Relaxed structures: Fm-3m MgSe(100) on Fm-3m Li3Sb(110)

6 cells of MgSe(100) on 3 of Li3Sb(110), with [011] along [1-1-2]; the film is strained by +3.7% and −2.2% in the plane and −0.3% along its normal. The learned potential PET-MAD placed the film on the substrate, for up to three pairs of terminations. DFT then relaxed up to 6 Å on each side of the interface, with the rest of the substrate held and the rest of the film rigid, and the same atoms of each slab alone.

The interface (90 Li, 42 Mg, 30 Sb and 42 Se atoms), relaxed in r2SCAN+rVV10:
204
Lattice="4.6144 6.5257 0 -9.2287 6.5257 0 0 0 53.76" pbc="T T F"
Li 0.006 1.407 6.902
Li -4.608 5.12 6.909
Li 0.006 5.12 6.909
Li -4.608 7.933 6.902
Li 0.006 7.933 6.902
Li -4.608 11.645 6.909
Sb -6.916 6.53 6.963
Sb -2.302 6.53 6.963
Sb 2.312 6.53 6.963
Li -2.3 3.261 7.232
Li -6.914 9.786 7.232
Li -2.3 9.786 7.232
Sb -4.613 3.265 9.136
Sb 0.001 3.265 9.136
Sb -4.613 9.79 9.136
Li -4.617 6.526 9.245
Li -0.003 6.526 9.245
Li 4.611 6.526 9.245
Li -6.921 4.956 9.261
Li -2.307 4.956 9.261
Li 2.308 4.956 9.261
Li -6.92 8.098 9.263
Li -2.306 8.098 9.263
Li 2.308 8.098 9.263
Li 0 1.631 11.528
Li -2.307 3.263 11.528
Li 2.307 3.263 11.528
Li -4.614 4.894 11.528
Li 0 4.894 11.528
Sb -6.921 6.526 11.528
Sb -2.307 6.526 11.528
Sb 2.307 6.526 11.528
Li -4.614 8.157 11.528
Li 0 8.157 11.528
Li -2.307 9.789 11.528
Li -4.614 11.42 11.528
Li 0 0 13.835
Li -2.307 1.631 13.835
Sb -4.614 3.263 13.835
Sb 0 3.263 13.835
Li -6.921 4.894 13.835
Li -2.307 4.894 13.835
Li 2.307 4.894 13.835
Li -4.614 6.526 13.835
Li 0 6.526 13.835
Li -6.921 8.157 13.835
Li -2.307 8.157 13.835
Sb -4.614 9.789 13.835
Li 0 1.631 16.142
Li -2.307 3.263 16.142
Li 2.307 3.263 16.142
Li -4.614 4.894 16.142
Li 0 4.894 16.142
Sb -6.921 6.526 16.142
Sb -2.307 6.526 16.142
Sb 2.307 6.526 16.142
Li -4.614 8.157 16.142
Li 0 8.157 16.142
Li -2.307 9.789 16.142
Li -4.614 11.42 16.142
Li 0 0 18.45
Li -2.307 1.631 18.45
Sb -4.614 3.263 18.45
Sb 0 3.263 18.45
Li -6.921 4.894 18.45
Li -2.307 4.894 18.45
Li 2.307 4.894 18.45
Li -4.614 6.526 18.45
Li 0 6.526 18.45
Li -6.921 8.157 18.45
Li -2.307 8.157 18.45
Sb -4.614 9.789 18.45
Li 0 1.631 20.757
Li -2.307 3.263 20.757
Li 2.307 3.263 20.757
Li -4.614 4.894 20.757
Li 0 4.894 20.757
Sb -6.921 6.526 20.757
Sb -2.307 6.526 20.757
Sb 2.307 6.526 20.757
Li -4.614 8.157 20.757
Li 0 8.157 20.757
Li -2.307 9.789 20.757
Li -4.614 11.42 20.757
Li 0 0 23.064
Li -2.307 1.631 23.064
Sb -4.614 3.263 23.064
Sb 0 3.263 23.064
Li -6.921 4.894 23.064
Li -2.307 4.894 23.064
Li 2.307 4.894 23.064
Li -4.614 6.526 23.064
Li 0 6.526 23.064
Li -6.921 8.157 23.064
Li -2.307 8.157 23.064
Sb -4.614 9.789 23.064
Li -0.013 1.54 25.274
Li -4.589 4.866 25.302
Li -0.032 4.859 25.348
Li -0.042 8.2 25.306
Li -6.931 9.701 25.324
Li -4.646 11.514 25.273
Li -4.572 8.182 25.35
Li -2.301 3.134 25.478
Sb -6.867 6.542 25.494
Sb -2.308 6.52 25.506
Sb 2.231 6.532 25.467
Li -2.336 9.968 25.478
Sb -0.022 3.077 27.418
Sb -4.599 9.973 27.409
Sb -4.615 3.271 27.552
Li 2.216 4.673 27.583
Li -4.558 6.416 27.556
Li -9.215 6.529 27.585
Li -0.088 6.63 27.56
Li -2.49 8.323 27.728
Li -2.121 4.733 27.768
Li -6.819 8.434 27.773
Li -2.362 1.8 27.916
Li -2.268 11.231 27.961
Se -0.696 5.697 30.16
Se -4.053 7.252 30.157
Mg -0.313 2.757 30.263
Mg -4.393 10.178 30.256
Mg -3.803 4.643 30.445
Se 4.569 6.474 30.354
Mg -0.914 8.281 30.526
Se -2.917 2.128 30.622
Se -6.966 9.723 30.606
Se -1.796 10.78 30.636
Mg 1.895 5.924 30.76
Mg -6.621 6.987 30.78
Se -0.394 2.708 33.21
Se -3.51 4.847 33.184
Mg -0.851 5.388 33.17
Mg 4.56 6.463 33.161
Mg -3.879 7.535 33.165
Se -1.213 8.076 33.205
Se -4.319 10.223 33.214
Mg -3.042 2.153 33.272
Mg 2.26 3.2 33.274
Se 1.873 5.938 33.307
Se -6.594 6.987 33.318
Mg -1.666 10.778 33.28
Mg -0.437 2.657 35.957
Se 2.254 3.201 35.957
Mg -3.514 4.832 35.957
Se -0.822 5.376 35.957
Mg 1.87 5.92 35.957
Se 4.562 6.463 35.957
Mg -6.59 7.007 35.957
Se -3.898 7.551 35.957
Mg -1.206 8.095 35.957
Se 1.485 8.639 35.957
Mg -4.283 10.27 35.957
Se -1.591 10.814 35.957
Se -0.437 2.657 38.676
Mg 2.254 3.201 38.676
Se -3.514 4.832 38.676
Mg -0.822 5.376 38.676
Se 1.87 5.92 38.676
Mg 4.562 6.463 38.676
Se -6.59 7.007 38.676
Mg -3.898 7.551 38.676
Se -1.206 8.095 38.676
Mg 1.485 8.639 38.676
Se -4.283 10.27 38.676
Mg -1.591 10.814 38.676
Mg -0.437 2.657 41.394
Se 2.254 3.201 41.394
Mg -3.514 4.832 41.394
Se -0.822 5.376 41.394
Mg 1.87 5.92 41.394
Se 4.562 6.463 41.394
Mg -6.59 7.007 41.394
Se -3.898 7.551 41.394
Mg -1.206 8.095 41.394
Se 1.485 8.639 41.394
Mg -4.283 10.27 41.394
Se -1.591 10.814 41.394
Se -0.438 2.656 44.072
Se -3.514 4.832 44.072
Se 1.87 5.919 44.072
Se -6.59 7.007 44.072
Se -1.207 8.094 44.072
Se -4.283 10.27 44.072
Mg 2.258 3.206 44.173
Mg -0.818 5.381 44.173
Mg 4.566 6.469 44.173
Mg -3.894 7.556 44.173
Mg 1.489 8.644 44.173
Mg -1.587 10.819 44.173
Mg -0.431 2.664 46.691
Mg -3.508 4.839 46.691
Mg 1.876 5.926 46.691
Mg -6.584 7.014 46.691
Mg -1.2 8.102 46.691
Mg -4.277 10.277 46.691
Se 2.259 3.2 46.899
Se -0.817 5.376 46.899
Se 4.566 6.463 46.899
Se -3.894 7.551 46.899
Se 1.49 8.639 46.899
Se -1.586 10.814 46.899

The strained slab of Fm-3m MgSe(100) alone (42 Mg and 42 Se atoms), relaxed in r2SCAN+rVV10:
84
Lattice="4.6144 6.5257 0 -9.2287 6.5257 0 0 0 30.24" pbc="T T F"
Se 2.244 3.196 6.876
Se -0.832 5.371 6.876
Se 4.551 6.459 6.876
Se -3.908 7.546 6.876
Se 1.475 8.634 6.876
Se -1.601 10.809 6.876
Mg -0.448 2.653 7.105
Mg -3.524 4.828 7.105
Mg 1.86 5.915 7.105
Mg -6.6 7.003 7.105
Mg -1.217 8.091 7.105
Mg -4.293 10.266 7.105
Mg 2.245 3.196 9.621
Mg -0.831 5.371 9.621
Mg 4.552 6.459 9.621
Mg -3.907 7.546 9.621
Mg 1.476 8.634 9.621
Mg -1.6 10.809 9.621
Se -0.447 2.652 9.711
Se -3.523 4.827 9.711
Se 1.86 5.915 9.711
Se -6.599 7.002 9.711
Se -1.216 8.09 9.711
Se -4.292 10.265 9.711
Mg -0.447 2.652 12.402
Se 2.244 3.195 12.402
Mg -3.523 4.827 12.402
Se -0.832 5.371 12.402
Mg 1.86 5.915 12.402
Se 4.552 6.458 12.402
Mg -6.6 7.002 12.402
Se -3.908 7.546 12.402
Mg -1.216 8.09 12.402
Se 1.475 8.634 12.402
Mg -4.292 10.265 12.402
Se -1.601 10.809 12.402
Se -0.447 2.652 15.12
Mg 2.244 3.195 15.12
Se -3.523 4.827 15.12
Mg -0.832 5.371 15.12
Se 1.86 5.915 15.12
Mg 4.552 6.458 15.12
Se -6.6 7.002 15.12
Mg -3.908 7.546 15.12
Se -1.216 8.09 15.12
Mg 1.475 8.634 15.12
Se -4.292 10.265 15.12
Mg -1.601 10.809 15.12
Mg -0.447 2.652 17.838
Se 2.244 3.195 17.838
Mg -3.523 4.827 17.838
Se -0.832 5.371 17.838
Mg 1.86 5.915 17.838
Se 4.552 6.458 17.838
Mg -6.6 7.002 17.838
Se -3.908 7.546 17.838
Mg -1.216 8.09 17.838
Se 1.475 8.634 17.838
Mg -4.292 10.265 17.838
Se -1.601 10.809 17.838
Se -0.447 2.651 20.516
Se -3.524 4.827 20.516
Se 1.86 5.914 20.516
Se -6.6 7.002 20.516
Se -1.217 8.089 20.516
Se -4.293 10.265 20.516
Mg 2.248 3.201 20.617
Mg -0.828 5.376 20.617
Mg 4.556 6.464 20.617
Mg -3.904 7.551 20.617
Mg 1.479 8.639 20.617
Mg -1.597 10.814 20.617
Mg -0.441 2.659 23.136
Mg -3.518 4.834 23.136
Mg 1.866 5.921 23.136
Mg -6.594 7.009 23.136
Mg -1.21 8.097 23.136
Mg -4.287 10.272 23.136
Se 2.249 3.195 23.343
Se -0.827 5.371 23.343
Se 4.556 6.458 23.343
Se -3.903 7.546 23.343
Se 1.48 8.633 23.343
Se -1.596 10.809 23.343
